Relaxed surfaces of ScGeSe3 (Cmc21)

Miller indices refer to the conventional cell with roughly a = 3.8 Å, b = 20.1 Å, c = 6.8 Å. A slab's termination, or an adsorbate's site, needn't be the most stable one. Unless it was free, the lattice is the bulk crystal's, which may come from another functional.

A (021) slab (6 Ge, 6 Sc and 18 Se atoms), relaxed in r2SCAN+D4 with the first 10 atoms held:
30
Lattice="3.7707 0 0 -1.8853 11.6528 0 0 0 30.1398" pbc="T T F"
Ge 1.885 0.335 12.937
Ge 0 5.53 13.382
Se 1.885 3.161 13.558
Se 1.885 7.167 13.608
Se 1.885 11.65 14.554
Sc 0 2.607 15.411
Se 0 5.165 16.252
Sc 1.885 7.096 16.353
Se 0 8.971 16.431
Se 1.885 2.05 17.203
Ge 0 8.34 7.581
Ge 0 2.146 7.929
Se 0 10.798 7.96
Se 1.885 3.833 8.16
Se 1.885 7.731 9.181
Sc 1.885 10.275 9.769
Se 0 1.39 10.385
Sc 1.885 3.281 10.756
Se 0 5.153 10.98
Se 0 9.901 11.695
Ge 0 9.79 18.655
Ge 1.885 3.703 18.935
Se 1.885 11.318 18.865
Se 1.885 6.091 19.004
Se 0 3.159 20.397
Se 0 8.655 20.738
Sc 0 5.898 21.134
Sc 1.885 10.621 21.544
Se 1.885 0.379 22.361
Se 1.885 5.993 22.774

A (021) slab (8 Ge, 8 Sc and 24 Se atoms), relaxed in r2SCAN+D4 with the first 8 atoms held:
40
Lattice="3.7707 0 0 -1.8853 11.6528 0 0 0 35.627" pbc="T T F"
Se 0 5.165 16.252
Sc 1.885 7.096 16.353
Se 0 8.971 16.431
Se 1.885 2.05 17.203
Ge 1.885 4.202 18.424
Ge 0 9.398 18.869
Se 1.885 7.028 19.045
Se 1.885 11.034 19.095
Ge 0 2.533 7.663
Ge 0 8.553 7.731
Se 1.885 4.244 7.913
Se 0 11.059 7.851
Se 1.885 8.163 9.41
Sc 1.885 10.752 9.657
Se 0 1.814 10.121
Sc 1.885 3.66 10.456
Se 0 5.461 10.94
Se 0 10.403 11.679
Se 1.885 2.753 13.335
Ge 1.885 0.333 13.367
Ge 0 5.732 13.352
Se 1.885 7.354 13.655
Se 1.885 11.553 14.863
Sc 0 2.655 15.409
Se 0 3.887 20.112
Sc 0 6.499 20.832
Se 0 9.018 21.62
Sc 1.885 10.779 21.83
Se 1.885 1.055 22.124
Se 1.885 5.934 22.7
Ge 1.885 1.931 24.289
Se 0 3.47 24.459
Ge 1.885 7.482 24.488
Se 1.885 9.857 24.49
Se 0 6.938 25.942
Se 1.885 0.807 26.372
Sc 0 9.683 26.64
Sc 0 2.798 27.139
Se 1.885 4.21 27.951
Se 1.885 9.684 28.278

A (131) slab (8 Ge, 8 Sc and 24 Se atoms), relaxed in r2SCAN+D4 with the first 12 atoms held:
40
Lattice="7.6996 0 0 2.7699 10.7257 0 0 0 27.0487" pbc="T T F"
Ge 4.626 6.233 11.894
Sc 8.454 6.623 12.081
Se 3.755 0.493 13.24
Se 7.613 0.626 13.314
Se 4.686 4.152 13.289
Se 8.528 4.289 13.355
Sc 4.604 9.4 13.519
Se 6.488 7.486 13.72
Ge 8.476 9.777 13.729
Se 2.639 7.563 13.76
Ge 2.78 4.722 14.813
Sc 6.608 5.111 15.001
Se 8.619 6.724 7.353
Se 4.926 7.586 7.636
Ge 6.859 7.084 8.829
Sc 2.674 7.751 8.977
Se 5.957 1.482 9.861
Se 1.963 2.196 10.307
Se 7.988 8.714 10.311
Se 6.598 5.337 10.475
Se 2.676 5.681 10.474
Sc 3.731 0.315 10.658
Se 4.165 9.391 10.708
Ge 0.208 0.808 10.929
Se 4.6 9.762 16.163
Se 8.623 9.958 16.222
Se 2.947 2.621 16.363
Sc 2.711 7.956 16.402
Ge 6.685 8.391 16.449
Se 6.406 2.88 16.591
Se 8.483 5.908 16.812
Se 4.64 6.1 16.814
Ge 1.037 3.425 17.642
Sc 4.53 3.82 18.102
Ge 5.095 6.926 19.099
Se 6.911 8.425 19.177
Sc 8.566 6.183 19.35
Se 2.926 7.952 19.352
Se 2.394 4.076 19.767
Se 6.086 5.014 20.107

A (151) slab (10 Ge, 10 Sc and 30 Se atoms), relaxed in r2SCAN+D4 with the first 20 atoms held:
50
Lattice="7.6996 0 0 -3.0831 12.5806 0 0 0 29.0783" pbc="T T F"
Se 0.68 9.408 12.428
Se 4.521 9.526 12.524
Se 2.482 12.551 13.621
Se 1.715 0.036 13.678
Sc 3.681 1.878 13.87
Se 5.601 3.712 14.021
Ge -1.227 9.608 14.043
Se 1.76 3.824 14.124
Ge -0.147 2.197 14.161
Sc 2.601 9.944 14.316
Se -1.167 7.26 14.917
Se 2.675 7.378 15.013
Se 0.635 10.403 16.11
Se 4.485 10.468 16.167
Sc -1.249 12.311 16.359
Se 3.755 1.564 16.51
Ge 4.626 7.461 16.532
Se -0.087 1.676 16.613
Ge 5.706 0.049 16.65
Sc 0.755 7.796 16.805
Se 0.011 0.656 7.238
Se 4.006 1.435 7.705
Ge 5.943 0.681 8.745
Sc 1.761 1.295 9.061
Se 2.627 11.155 9.933
Se -1.305 11.518 10.029
Se 7.053 1.937 10.56
Se 0.102 5.467 10.976
Se 3.236 2.526 11.116
Sc 5.579 4.13 11.465
Ge 0.686 11.691 11.51
Se 3.819 6.049 11.59
Ge 2.057 4.554 11.838
Sc 4.447 12.078 11.812
Se 4.866 5.014 17.488
Se 0.662 5.183 17.884
Se 2.625 8.145 18.737
Se -1.232 8.282 18.797
Sc 4.571 10.241 18.849
Ge 2.968 5.59 18.863
Ge 0.834 10.638 19.015
Se -1.24 12.034 19.059
Se 2.773 12.223 19.139
Sc -1.286 5.769 19.521
Se 4.105 5.547 21.067
Ge -0.792 8.559 21.234
Sc 2.646 7.802 21.283
Se 4.692 9.486 21.687
Se 1.054 9.982 21.673
Se 0.201 6.438 21.753

A (151) slab (16 Ge, 16 Sc and 48 Se atoms), relaxed in r2SCAN+D4 with the first 20 atoms held:
80
Lattice="7.6996 0 0 -3.0831 12.5806 0 0 0 36.5454" pbc="T T F"
Se 0.635 10.403 16.11
Se 4.485 10.468 16.167
Sc -1.249 12.311 16.359
Se 3.755 1.564 16.51
Ge 4.626 7.461 16.532
Se -0.087 1.676 16.613
Ge 5.706 0.049 16.65
Sc 0.755 7.796 16.805
Se 4.686 5.112 17.406
Se 0.828 5.23 17.502
Se -1.211 8.256 18.599
Se 2.639 8.321 18.656
Sc 4.604 10.163 18.848
Ge 2.78 5.313 19.021
Se -1.175 11.997 18.999
Ge 0.777 10.482 19.139
Se 2.683 12.109 19.102
Sc -1.092 5.648 19.294
Se 2.84 2.964 19.895
Se 6.681 3.082 19.991
Se 0.204 0.477 7.344
Se 4.148 1.448 7.728
Ge 6.076 0.681 8.772
Sc 1.928 1.343 9.115
Se 2.857 11.061 9.84
Se -1.001 11.571 10.152
Se 7.135 1.972 10.529
Se 0.081 5.478 11.028
Se 3.198 2.616 11.175
Ge 1.008 11.215 11.41
Sc 5.533 4.182 11.521
Se 3.784 6.112 11.66
Sc 4.575 12.19 11.918
Ge 2.022 4.626 11.982
Se 0.79 9.095 12.452
Se 4.553 9.631 12.548
Se 2.162 12.507 13.145
Se -1.253 12.528 13.693
Sc 3.531 1.995 13.927
Se 5.545 3.732 14.037
Ge -0.202 2.148 14.119
Ge -1.187 9.586 14.103
Se 1.662 3.911 14.283
Sc 2.621 9.969 14.348
Se -1.159 7.205 14.938
Se 2.682 7.418 15.008
Se 4.662 6.074 21.147
Se 0.764 6.172 21.183
Sc 2.777 7.983 21.329
Ge 0.946 3.246 21.483
Se 4.7 9.814 21.488
Ge -1 8.345 21.605
Se 0.884 9.969 21.592
Sc 4.759 3.466 21.778
Se 1.069 0.811 22.292
Se 4.802 0.859 22.48
Se 2.845 3.863 23.735
Ge 6.864 1.159 23.85
Se 6.587 4.027 23.794
Sc 0.939 5.817 23.856
Se 2.814 7.673 23.987
Ge 4.892 6.276 24.088
Se -0.897 7.864 24.062
Sc 2.879 1.225 24.197
Se 3.958 11.23 24.853
Se -0.096 11.231 25.394
Se 4.764 1.72 26.191
Ge 2.122 11.846 26.228
Se 0.931 1.814 26.281
Sc 6.721 3.842 26.472
Ge 3.012 4.231 26.48
Se 0.929 5.616 26.565
Se 4.934 5.838 26.614
Sc -2.171 11.888 26.948
Se 3.106 11.579 28.402
Ge 1.369 2.047 28.744
Sc 4.754 1.305 28.755
Se 6.8 2.953 29.195
Se -0.749 12.454 29.184
Se 3.227 3.408 29.295

A (061) slab (8 Ge, 8 Sc and 24 Se atoms), relaxed in r2SCAN+D4 with the first 19 atoms held:
40
Lattice="3.7707 0 0 -1.8853 22.278 0 0 0 29.1593" pbc="T T F"
Se 1.885 11.468 11.888
Se 0 4.997 12.25
Sc 0 9.799 12.744
Ge 0 2.231 13.102
Se 1.885 22.035 13.099
Se 0 14.576 13.19
Se 1.885 8.068 13.607
Ge 1.885 13.04 13.799
Sc 1.885 5.427 14.136
Se 1.885 2.735 14.675
Se 1.885 17.537 14.758
Se 0 11.065 15.12
Sc 0 15.867 15.614
Se 0 5.825 15.969
Ge 0 8.3 15.972
Se 0 20.645 16.06
Se 1.885 14.136 16.477
Ge 1.885 19.109 16.669
Sc 1.885 11.496 17.006
Se 0 2.921 7.265
Ge 1.885 1.343 7.897
Se 1.885 5.484 9.055
Se 1.885 21.01 9.395
Sc 0 3.733 9.791
Ge 1.885 18.663 10.208
Se 1.885 1.887 10.412
Se 0 8.536 10.352
Ge 1.885 6.995 10.956
Sc 0 21.421 11.234
Se 0 18.89 11.918
Se 1.885 8.842 17.575
Se 0 16.162 18.562
Sc 0 21.353 18.705
Se 0 0.686 18.868
Se 0 11.786 18.917
Se 1.885 19.22 19.031
Ge 0 14.034 19.632
Sc 1.885 16.969 20.581
Se 1.885 14.239 21.178
Se 0 17.759 22.026

A (061) slab (12 Ge, 12 Sc and 36 Se atoms), relaxed in r2SCAN+D4 with the first 19 atoms held:
60
Lattice="3.7707 0 0 -1.8853 22.278 0 0 0 34.8996" pbc="T T F"
Se 1.885 17.537 14.758
Se 0 11.065 15.12
Sc 0 15.867 15.614
Se 0 5.825 15.969
Ge 0 8.3 15.972
Se 0 20.645 16.06
Se 1.885 14.136 16.477
Ge 1.885 19.109 16.669
Sc 1.885 11.496 17.006
Se 1.885 8.803 17.546
Se 0 1.327 17.629
Se 0 17.134 17.99
Sc 0 21.936 18.484
Se 0 11.894 18.839
Ge 0 14.368 18.842
Se 1.885 4.435 18.93
Se 1.885 20.205 19.348
Ge 0 2.9 19.54
Sc 1.885 17.565 19.876
Se 0 3.304 7.048
Ge 1.885 1.646 7.557
Se 1.885 5.753 9.134
Se 1.885 21.14 9.179
Sc 0 3.867 9.601
Se 1.885 2.076 10.065
Se 0 9.057 10.131
Ge 1.885 18.853 10.239
Ge 1.885 7.593 10.591
Sc 0 21.673 10.93
Se 0 19.273 11.915
Se 1.885 11.325 12.016
Se 0 4.355 12.4
Se 0 0.039 12.848
Sc 0 9.724 12.912
Se 1.885 7.638 13.021
Se 0 14.615 13.178
Ge 0 2.238 13.567
Ge 1.885 13.097 13.858
Sc 1.885 5.186 14.285
Se 1.885 2.551 15.088
Se 1.885 14.861 20.427
Se 0 7.375 20.734
Se 1.885 0.952 20.849
Sc 1.885 5.557 21.435
Se 1.885 10.654 21.477
Se 0 17.906 21.721
Ge 0 20.375 21.703
Se 0 3.905 22.108
Ge 0 9.25 22.134
Sc 0 1.321 22.698
Se 1.885 20.966 23.302
Sc 1.885 11.423 24.132
Se 0 13.042 24.12
Se 1.885 6.034 24.187
Se 0 9.293 24.496
Se 1.885 1.708 24.628
Ge 1.885 3.955 25.355
Sc 0 6.995 26.107
Se 0 4.263 26.875
Se 1.885 7.764 27.556

A (152) slab (12 Ge, 12 Sc and 36 Se atoms), relaxed in r2SCAN+D4 with the first 22 atoms held:
60
Lattice="10.0964 0 0 -3.0553 11.4021 0 0 0 28.8032" pbc="T T F"
Sc 8.44 1.468 12.492
Ge 2.585 8.509 12.646
Se -1.72 7.168 12.763
Se 0.512 2.93 12.976
Se 6.822 10.641 12.957
Se 1.927 6.348 13.733
Ge 2.001 1.129 13.792
Sc 6.208 8.191 13.915
Se 4.159 2.364 14.113
Se 0.365 10.024 14.052
Sc 5.624 0.09 14.586
Ge -0.231 7.13 14.74
Se 5.56 5.79 14.858
Se 7.792 1.552 15.07
Se 4.005 9.263 15.052
Se -0.89 4.97 15.827
Ge 6.225 11.153 15.887
Sc 3.392 6.813 16.009
Se 7.645 8.645 16.146
Se 1.342 0.986 16.207
Sc -0.248 10.114 16.681
Ge 7.049 5.752 16.834
Se 0.556 9.921 7.341
Ge -1.505 10.786 8.209
Se 4.133 9.894 8.515
Se 7.705 8.59 9.527
Sc 1.67 10.493 9.524
Ge 8.095 3.653 9.664
Se 9.142 1.407 9.901
Se -0.002 4.986 9.858
Ge 5.489 9.035 10.075
Se 2.547 0.346 10.377
Se 3.758 3.734 10.416
Sc 1.171 2.84 10.479
Se 1.08 8.311 10.707
Se 4.753 7.47 11.67
Se 6.01 0.329 11.775
Sc -1.105 9.538 11.794
Ge 5.096 2.629 11.911
Se 7.139 3.815 12.18
Se 4.93 0.24 17.142
Se 2.655 4.361 17.267
Se 1.15 7.845 17.33
Se 6.312 3.479 17.78
Ge 3.555 9.958 17.834
Se 4.796 7.141 18.262
Se 5.723 11.071 18.323
Sc 0.32 5.232 18.405
Ge 4.49 4.708 18.675
Sc 7.029 8.708 18.989
Se 8.273 6.387 19.423
Se -0.79 10.038 19.447
Se -0.415 3.109 19.632
Ge 1.052 8.537 19.654
Sc 7.465 4.112 20.057
Se 2.935 9.77 20.345
Se 1.452 6.495 20.75
Sc 4.116 7.343 20.783
Se 4.78 4.594 21.007
Se 6.125 8.646 21.394

A (152) slab (18 Ge, 18 Sc and 54 Se atoms), relaxed in r2SCAN+D4 with the first 20 atoms held:
90
Lattice="10.0964 0 0 -3.0553 11.4021 0 0 0 35.0863" pbc="T T F"
Se -0.89 4.97 15.827
Ge 6.225 11.153 15.887
Sc 3.392 6.813 16.009
Se 7.645 8.645 16.146
Se 1.342 0.986 16.207
Sc -0.248 10.114 16.681
Ge 7.049 5.752 16.834
Se 2.744 4.411 16.952
Se 1.189 7.885 17.146
Se 4.976 0.174 17.165
Se 6.39 3.592 17.922
Ge 3.409 9.775 17.981
Sc 0.576 5.434 18.103
Se 4.829 7.267 18.24
Se 5.567 11.01 18.301
Sc 7.032 8.735 18.775
Ge 4.232 4.374 18.929
Se -0.073 3.033 19.046
Se -1.628 6.506 19.24
Se -0.896 10.198 19.259
Se 0.677 9.431 7.494
Ge -1.426 10.455 8.112
Se 4.275 9.774 8.705
Se 7.742 8.307 9.391
Ge 8.217 3.835 9.527
Sc 1.829 10.392 9.512
Se 9.137 1.503 9.681
Se 0.194 4.963 10.047
Se 2.583 0.19 10.21
Sc 1.266 2.713 10.355
Se 3.788 3.675 10.352
Ge 5.68 9.047 10.353
Se 1.31 8.247 10.865
Sc -1.124 9.349 11.528
Se 4.946 7.102 11.647
Se 5.964 0.398 11.752
Ge 5.139 2.674 11.89
Se 7.179 3.888 12.064
Sc 8.401 1.535 12.221
Se 6.5 10.387 12.247
Ge 2.829 7.783 12.616
Se -1.744 7.149 12.781
Se 0.722 2.644 12.907
Se 1.972 5.949 13.826
Se 0.079 10.423 13.829
Sc 6.256 8.235 13.925
Ge 2.239 1.253 14.038
Se 4.239 2.622 14.222
Se 3.656 9.165 14.474
Sc 5.592 0.263 14.569
Ge -0.247 7.139 14.784
Se 7.812 1.54 14.875
Se 5.566 5.86 14.86
Se 3.509 2.211 19.983
Ge 0.645 8.371 19.994
Sc 7.808 4.043 20.155
Se 2.01 5.937 20.394
Se 2.805 9.682 20.364
Sc 4.195 7.377 20.88
Se 7.096 1.702 21.073
Ge 1.392 3.017 21.053
Se 5.538 5.061 21.278
Se 6.501 8.704 21.44
Sc 4.987 2.632 22.181
Se 1.083 0.762 22.323
Se -1.143 5.057 22.535
Ge -1.966 7.388 22.621
Se 0.123 8.502 22.571
Ge 9.025 1.816 23.013
Sc 1.395 6.085 22.999
Se 3.477 7.685 23.432
Se 4.356 0.331 23.68
Se 2.819 3.887 23.687
Se 5.059 11.053 24.04
Ge 5.206 6.041 24.156
Se 6.434 3.226 24.507
Ge 6.255 0.833 24.94
Sc 2.084 1.317 24.853
Se 7.371 7.32 24.88
Sc 8.612 4.855 25.406
Se -0.146 2.549 25.597
Se 0.853 6.118 25.769
Ge 2.701 4.628 25.989
Se -1.774 10.692 26.194
Sc 9.14 0.304 26.37
Se 4.58 5.867 26.667
Sc 5.748 3.4 27.044
Se 3.09 2.623 27.167
Se 6.487 0.679 27.281
Se 7.742 4.677 27.779

A (010) slab (2 Ge, 2 Sc and 6 Se atoms), relaxed in RPBE:
10
Lattice="3.7707 0 0 0 6.7131 0 0 0 21.3723" pbc="T T F"
Se 0 1.176 7.368
Se 1.885 4.453 7.522
Ge 1.885 0.006 8.613
Sc 0 3.342 9.07
Se 1.885 2.149 10.647
Se 0 5.505 10.725
Sc 1.885 6.699 12.302
Ge 0 3.363 12.759
Se 0 1.096 13.85
Se 1.885 4.533 14.004

A (010) slab with H added as an adsorbate (4 Ge, 1 H, 4 Sc and 12 Se atoms), relaxed in RPBE with the first 12 atoms held:
21
Lattice="-7.5414 0 0 -3.7707 -6.7131 0 0 0 21.3723" pbc="T T F"
Se -7.541 -5.537 6.118
Se -3.771 -5.537 6.118
Se -5.656 -2.26 6.272
Se -1.885 -2.26 6.272
Ge -9.427 -6.707 7.363
Ge -5.656 -6.707 7.363
Sc -7.541 -3.371 7.82
Sc -3.771 -3.371 7.82
Se -9.427 -4.564 9.397
Se -5.656 -4.564 9.397
Se -7.541 -1.208 9.475
Se -3.771 -1.208 9.475
H -3.771 -3.349 10.695
Sc -5.631 -0.022 11.054
Sc -1.911 -0.022 11.054
Ge -7.541 -3.408 11.517
Ge -3.771 -3.419 12.228
Se -7.541 -5.672 12.629
Se -3.771 -5.752 12.816
Se -5.72 -2.169 12.954
Se -1.822 -2.169 12.954

A (010) slab with H added as an adsorbate (4 Ge, 1 H, 4 Sc and 12 Se atoms), relaxed in RPBE with the first 12 atoms held:
21
Lattice="-7.5414 0 0 -3.7707 -6.7131 0 0 0 21.3723" pbc="T T F"
Se -7.541 -5.537 6.118
Se -3.771 -5.537 6.118
Se -5.656 -2.26 6.272
Se -1.885 -2.26 6.272
Ge -9.427 -6.707 7.363
Ge -5.656 -6.707 7.363
Sc -7.541 -3.371 7.82
Sc -3.771 -3.371 7.82
Se -9.427 -4.564 9.397
Se -5.656 -4.564 9.397
Se -7.541 -1.208 9.475
Se -3.771 -1.208 9.475
Sc -5.622 -0.016 11.052
Sc -1.92 -0.016 11.052
Ge -7.542 -3.277 11.501
Ge -3.771 -3.038 11.455
Se -7.542 -5.586 12.596
Se -3.772 -5.595 12.642
Se -5.691 -2.076 12.814
Se -1.851 -2.076 12.814
H -3.767 -6.397 13.893

A (010) slab (4 Ge, 4 Sc and 12 Se atoms), relaxed in RPBE with the first 12 atoms held:
20
Lattice="-7.5414 0 0 -3.7707 -6.7131 0 0 0 21.3723" pbc="T T F"
Se -7.541 -5.537 6.118
Se -3.771 -5.537 6.118
Se -5.656 -2.26 6.272
Se -1.885 -2.26 6.272
Ge -9.427 -6.707 7.363
Ge -5.656 -6.707 7.363
Sc -7.541 -3.371 7.82
Sc -3.771 -3.371 7.82
Se -9.427 -4.564 9.397
Se -5.656 -4.564 9.397
Se -7.541 -1.208 9.475
Se -3.771 -1.208 9.475
Sc -5.656 -0.012 11.055
Sc -1.886 -0.012 11.055
Ge -7.541 -3.342 11.503
Ge -3.771 -3.342 11.509
Se -7.541 -5.611 12.595
Se -3.771 -5.611 12.597
Se -5.657 -2.178 12.754
Se -1.885 -2.178 12.754

A (010) slab with OH added as an adsorbate (4 Ge, 1 H, 1 O, 4 Sc and 12 Se atoms), relaxed in RPBE with the first 12 atoms held:
22
Lattice="-7.5414 0 0 -3.7707 -6.7131 0 0 0 21.3723" pbc="T T F"
Se -7.541 -5.537 6.118
Se -3.771 -5.537 6.118
Se -5.656 -2.26 6.272
Se -1.885 -2.26 6.272
Ge -9.427 -6.707 7.363
Ge -5.656 -6.707 7.363
Sc -7.541 -3.371 7.82
Sc -3.771 -3.371 7.82
Se -9.427 -4.564 9.397
Se -5.656 -4.564 9.397
Se -7.541 -1.208 9.475
Se -3.771 -1.208 9.475
Sc -5.605 -0.018 10.998
Sc -1.936 -0.02 11.006
Ge -7.562 -3.485 11.382
Se -7.544 -5.67 12.613
Se -3.769 -5.79 12.708
Se -1.767 -2.153 12.832
Se -5.815 -2.128 12.84
Ge -3.812 -3.428 13.212
O -3.915 -3.436 15.022
H -3.284 -4.077 15.395

A (010) slab with N added as an adsorbate (4 Ge, 1 N, 4 Sc and 12 Se atoms), relaxed in RPBE with the first 12 atoms held:
21
Lattice="-7.5414 0 0 -3.7707 -6.7131 0 0 0 21.3723" pbc="T T F"
Se -7.541 -5.537 6.118
Se -3.771 -5.537 6.118
Se -5.656 -2.26 6.272
Se -1.885 -2.26 6.272
Ge -9.427 -6.707 7.363
Ge -5.656 -6.707 7.363
Sc -7.541 -3.371 7.82
Sc -3.771 -3.371 7.82
Se -9.427 -4.564 9.397
Se -5.656 -4.564 9.397
Se -7.541 -1.208 9.475
Se -3.771 -1.208 9.475
Sc -5.64 -6.637 11.056
Sc -9.584 -6.524 11.242
Ge -7.648 -3.153 11.544
Ge -3.899 -2.798 11.518
N -3.909 -6.239 12.014
Se -7.436 -5.437 12.63
Se -3.366 -4.795 12.917
Se -5.767 -1.978 12.874
Se -1.978 -1.929 12.882
